Relaxed surfaces of Nb3Mo (Fm-3m)

Miller indices refer to the conventional cell with roughly a = 6.5 Å. A slab's termination, or an adsorbate's site, needn't be the most stable one. Unless it was free, the lattice is the bulk crystal's, which may come from another functional.

A (110) slab (4 Mo and 12 Nb atoms), relaxed in RPBE:
16
Lattice="4.6424 0 0 0 6.5653 0 0 0 21.7436" pbc="T T F"
Nb 0 0 7.393
Nb 2.321 1.652 7.472
Nb 2.321 4.913 7.472
Mo 0 3.283 7.573
Mo 2.321 0 9.66
Nb 0 1.636 9.699
Nb 2.321 3.283 9.711
Nb 0 4.929 9.699
Nb 0 0 12.033
Nb 2.321 1.647 12.044
Nb 2.321 4.919 12.044
Mo 0 3.283 12.084
Mo 2.321 0 14.171
Nb 0 1.631 14.272
Nb 0 4.935 14.272
Nb 2.321 3.283 14.351

A (110) slab with O added as an adsorbate (8 Mo, 24 Nb and 1 O atoms), relaxed in RPBE with the first 16 atoms held:
33
Lattice="4.6424 6.5653 0 -4.6424 6.5653 0 0 0 21.7436" pbc="T T F"
Nb 0 0 6.143
Nb 0 6.565 6.143
Nb -2.321 4.913 6.222
Nb 2.321 4.913 6.222
Nb -2.321 8.217 6.222
Nb 2.321 8.217 6.222
Mo 0 3.283 6.323
Mo 0 9.848 6.323
Nb 0 1.636 8.449
Nb 0 4.929 8.449
Mo -2.321 6.565 8.41
Mo 2.321 6.565 8.41
Nb 0 8.201 8.449
Nb 0 11.495 8.449
Nb -2.321 3.283 8.461
Nb 2.321 3.283 8.461
Mo -0.007 3.283 10.848
Nb -2.329 4.919 10.802
Nb 2.316 4.922 10.799
Nb -0.004 6.573 10.77
Nb -2.327 8.208 10.799
Nb 2.313 8.211 10.802
Mo -0.002 9.848 10.837
Nb -0.004 13.123 10.77
Mo -2.32 6.537 12.908
Mo 2.322 6.593 12.908
Nb -0.041 8.149 13.03
Nb -0.041 11.546 13.03
Nb -0.019 1.692 13.082
Nb -0.019 4.873 13.082
Nb -2.234 9.848 13.086
Nb 2.184 9.848 13.161
O -0.614 3.283 14.249

A (110) slab with O added as an adsorbate (8 Mo, 24 Nb and 1 O atoms), relaxed in RPBE with the first 16 atoms held:
33
Lattice="4.6424 6.5653 0 -4.6424 6.5653 0 0 0 21.7436" pbc="T T F"
Nb 0 0 6.143
Nb 0 6.565 6.143
Nb -2.321 4.913 6.222
Nb 2.321 4.913 6.222
Nb -2.321 8.217 6.222
Nb 2.321 8.217 6.222
Mo 0 3.283 6.323
Mo 0 9.848 6.323
Nb 0 1.636 8.449
Nb 0 4.929 8.449
Mo -2.321 6.565 8.41
Mo 2.321 6.565 8.41
Nb 0 8.201 8.449
Nb 0 11.495 8.449
Nb -2.321 3.283 8.461
Nb 2.321 3.283 8.461
Mo 0 3.283 10.834
Nb -2.319 4.92 10.805
Nb 2.319 4.92 10.805
Nb 0 6.592 10.763
Nb -2.324 8.213 10.803
Nb 2.324 8.213 10.803
Nb 0 13.104 10.763
Mo 0 9.849 10.854
Mo -2.321 6.565 12.905
Mo 2.321 6.565 12.905
Nb 0 8.204 13.034
Nb 0 11.492 13.035
Nb 0 1.643 13.069
Nb 0 4.922 13.07
Nb -2.297 9.848 13.133
Nb 2.297 9.848 13.133
O 0 3.282 14.261

A (110) slab with O added as an adsorbate (8 Mo, 24 Nb and 1 O atoms), relaxed in RPBE with the first 16 atoms held:
33
Lattice="4.6424 6.5653 0 -4.6424 6.5653 0 0 0 21.7436" pbc="T T F"
Nb 0 0 6.143
Nb 0 6.565 6.143
Nb -2.321 4.913 6.222
Nb 2.321 4.913 6.222
Nb -2.321 8.217 6.222
Nb 2.321 8.217 6.222
Mo 0 3.283 6.323
Mo 0 9.848 6.323
Nb 0 1.636 8.449
Nb 0 4.929 8.449
Mo -2.321 6.565 8.41
Mo 2.321 6.565 8.41
Nb 0 8.201 8.449
Nb 0 11.495 8.449
Nb -2.321 3.283 8.461
Nb 2.321 3.283 8.461
Mo 0.005 3.273 10.824
Nb -2.327 4.911 10.806
Nb 2.322 4.913 10.801
Nb -0.007 6.565 10.797
Nb 4.639 6.565 10.764
Nb -2.327 8.219 10.806
Nb 2.321 8.217 10.801
Mo 0.005 9.857 10.824
Mo 2.424 6.565 12.885
Nb 0.004 1.648 13.027
Mo -2.454 6.565 12.971
Nb 0.004 11.481 13.027
Nb -2.307 3.284 13.094
Nb -0.023 4.99 13.091
Nb -0.023 8.14 13.091
Nb -2.308 9.846 13.094
O -0.686 6.565 14.202
